Relaxed structures from a DFT study of these cases:
- bulk wurtzite AlN; stress-free
- bulk cubic perovskite SrNbO3; stress-free
- a shorted capacitor of wurtzite AlN (0001) between SrO-ended SrNbO3(001) electrodes; 8 cation planes thick, cubic perovskite SrNbO3 strained to fit the film, abrupt single-domain model

They can include metastable forms, forms that only their symmetry keeps from distorting, and reference structures, such as a clean host or a free molecule. Many lattices were held, and may come from another functional. Learned potentials proposed many of the starting structures, and made any amorphous part.

A periodic stack of film and electrode (72 Al, 72 N, 15 Nb, 50 O and 20 Sr atoms), relaxed in r2SCAN+rVV10 with its third lattice vector free:
229
Lattice="0 5.3705 0 -13.953 2.6853 0 -2.6982 -1.2892 35.667" pbc="T T T"
Al -6.133 5.341 0.007
Al -12.342 5.372 0.019
Al -9.298 5.374 0.024
Al -10.809 2.737 0.105
Al -4.607 2.732 0.08
Al -3.081 5.414 0.076
N -13.912 2.669 1.914
N -7.723 2.672 1.92
N -1.52 2.667 1.93
N -12.372 5.358 1.947
N -6.158 5.352 1.945
N -10.817 2.698 1.994
N -4.623 2.694 1.983
N -9.27 5.358 1.954
N -3.056 5.379 1.979
Al -4.622 0.893 2.486
Al -1.495 0.888 2.481
Al -12.383 3.575 2.492
Al -9.252 3.576 2.497
Al -6.185 3.572 2.487
Al -3.056 3.578 2.482
Al -13.924 6.254 2.46
Al -10.82 6.258 2.474
Al -7.714 6.255 2.457
N -4.618 0.889 4.414
N -1.505 0.889 4.407
N -12.373 3.575 4.416
N -9.262 3.574 4.42
N -6.175 3.573 4.412
N -3.059 3.574 4.411
N -13.918 6.261 4.396
N -10.819 6.259 4.409
N -7.717 6.262 4.397
Al -10.818 2.68 4.942
Al -4.618 2.684 4.936
Al -1.508 2.679 4.942
Al -12.37 5.367 4.941
Al -9.265 5.368 4.941
Al -6.172 5.365 4.938
Al -3.06 5.367 4.934
Al -13.917 2.674 4.951
Al -7.717 2.674 4.951
N -13.917 2.677 6.875
N -10.819 2.682 6.878
N -7.719 2.677 6.876
N -4.62 2.684 6.866
N -1.508 2.678 6.868
N -12.37 5.366 6.871
N -9.267 5.367 6.871
N -6.174 5.364 6.866
N -3.061 5.368 6.866
Al -4.62 0.888 7.387
Al -1.512 0.891 7.407
Al -12.371 3.577 7.408
Al -9.266 3.578 7.407
Al -6.172 3.576 7.404
Al -3.062 3.574 7.389
Al -13.917 6.26 7.412
Al -10.818 6.259 7.404
Al -7.72 6.26 7.411
N -4.625 0.884 9.309
N -1.508 0.891 9.339
N -12.374 3.579 9.341
N -9.265 3.579 9.341
N -6.177 3.577 9.337
N -3.059 3.569 9.31
N -13.916 6.262 9.34
N -10.819 6.256 9.333
N -7.723 6.263 9.34
Al -4.614 2.676 9.835
Al -3.072 5.361 9.836
Al -13.916 2.676 9.883
Al -10.819 2.678 9.854
Al -7.722 2.676 9.883
Al -1.514 2.684 9.87
Al -12.369 5.368 9.878
Al -9.269 5.369 9.877
Al -6.172 5.37 9.867
N -4.611 2.674 11.738
N -3.076 5.36 11.74
N -13.911 2.669 11.833
N -10.82 2.677 11.764
N -7.727 2.668 11.834
N -1.51 2.685 11.807
N -12.368 5.371 11.813
N -9.271 5.371 11.813
N -6.176 5.37 11.804
Al -4.603 0.899 12.306
Al -1.543 0.877 12.298
Al -12.344 3.575 12.329
Al -9.296 3.575 12.328
Al -6.143 3.563 12.298
Al -3.086 3.584 12.305
Al -10.82 6.281 12.342
Al -7.723 0.874 12.363
Al -13.915 6.246 12.362
N -4.586 0.901 14.206
N -1.555 0.869 14.197
N -12.322 3.582 14.239
N -9.319 3.581 14.238
N -6.129 3.554 14.197
N -3.101 3.586 14.204
N -10.821 6.298 14.261
N -7.726 0.865 14.388
N -13.909 6.238 14.387
Al -1.619 2.638 14.732
Al -13.916 2.764 14.698
Al -7.722 2.764 14.695
Al -6.064 5.32 14.74
Al -3.088 -0.026 14.848
Al -12.281 5.332 14.825
Al -9.359 5.332 14.823
Al -10.821 2.679 14.94
Al -4.598 2.659 14.853
Al -7.695 0.908 16.549
N -13.913 2.719 16.579
N -7.727 2.72 16.573
N -1.543 2.661 16.632
N -6.142 5.345 16.642
Al -13.943 6.276 16.554
N -3.102 -0.03 16.753
N -4.58 2.656 16.759
N -12.346 5.397 16.792
N -9.294 5.402 16.785
N -10.822 2.727 16.876
Al -1.507 0.873 17.224
Al -6.185 3.552 17.243
Al -4.669 0.867 17.437
Al -12.471 3.583 17.415
Al -9.171 3.588 17.402
Al -3.009 3.554 17.432
Al -10.819 6.307 17.543
O -12.848 3.477 19.113
O -8.788 3.499 19.094
O -4.835 0.84 19.189
O -2.809 3.535 19.178
O -10.819 6.25 19.362
Sr -8.221 1.046 19.832
Sr -13.389 6.426 19.858
Sr -2.654 0.442 20.073
Sr -4.981 3.126 20.067
Sr -10.81 3.692 20.234
O -14.959 4.804 20.79
O -6.644 4.795 20.776
O -15.009 2.092 21.839
O -6.584 2.084 21.83
Nb -5.406 0.463 21.925
O -9.361 2.37 21.887
Nb -2.232 3.148 21.945
Nb -7.805 3.717 21.937
O -12.316 5.068 21.924
O -9.282 5.056 21.882
Nb -10.791 0.982 21.976
O -3.723 1.788 21.973
O -12.233 2.383 21.972
Nb -13.804 3.734 21.958
O -3.914 4.475 21.979
Sr -8.012 0.892 23.943
Sr -5.12 3.313 23.933
Sr -10.81 3.592 23.915
Sr -2.512 0.635 23.98
O -5.316 0.708 23.984
O -10.716 0.884 23.967
O -2.318 3.351 24.018
O -8.003 3.502 23.999
O -13.714 3.568 24.02
Sr -13.585 6.291 23.988
O -3.644 1.852 25.947
O -11.927 2.416 25.891
O -4.081 4.56 25.918
O -12.394 5.111 25.919
Nb -10.768 0.828 26.047
Nb -5.27 0.763 26.038
O -14.978 2.12 26.048
O -6.321 2.454 26.02
O -9.711 4.514 26.032
O -9.079 1.838 26.073
Nb -2.454 3.42 26.066
Nb -13.564 3.526 26.057
Nb -8.01 3.498 26.053
O -6.982 5.171 26.07
O -14.992 4.807 26.364
O -5.19 0.75 28.026
O -10.891 0.847 28.032
O -13.35 3.395 28.024
O -7.978 3.484 28.043
O -2.656 3.549 28.024
Sr -8.002 0.801 28.249
Sr -2.487 0.788 28.171
Sr -10.798 3.482 28.24
Sr -5.237 3.47 28.244
Sr -13.538 6.16 28.178
O -14.991 4.824 29.759
O -14.983 2.133 29.857
O -9.406 4.824 29.936
O -9.42 2.138 29.999
O -6.617 2.131 30.008
O -3.823 -0.554 30.124
O -3.821 2.127 30.055
O -12.208 4.827 30.083
O -6.61 4.824 30.052
O -12.214 2.13 30.235
Nb -13.629 3.488 30.321
Nb -8.016 3.48 30.331
Nb -2.402 3.47 30.279
Nb -10.79 0.784 30.391
Nb -5.22 0.79 30.396
O -13.905 3.577 32.122
O -16.219 6.151 32.115
O -10.624 0.748 32.205
O -5.239 0.832 32.22
O -8.077 3.509 32.16
Sr -13.633 6.204 33.018
Sr -8.018 0.728 33.051
Sr -16.38 3.335 33.114
Sr -4.951 3.401 33.075
Sr -10.563 3.325 33.162
N -4.197 -0.437 35.038
N -8.881 2.254 35.046
N -2.681 2.228 35.065
N -15.053 2.282 35.062
N -11.977 2.288 35.061
N -10.4 4.906 35.108
N -7.304 -0.35 35.166
N -5.778 2.334 35.155
N -13.518 5.034 35.19
Al -10.432 1.335 35.629
Al -16.599 6.709 35.628
Al -4.246 1.361 35.654
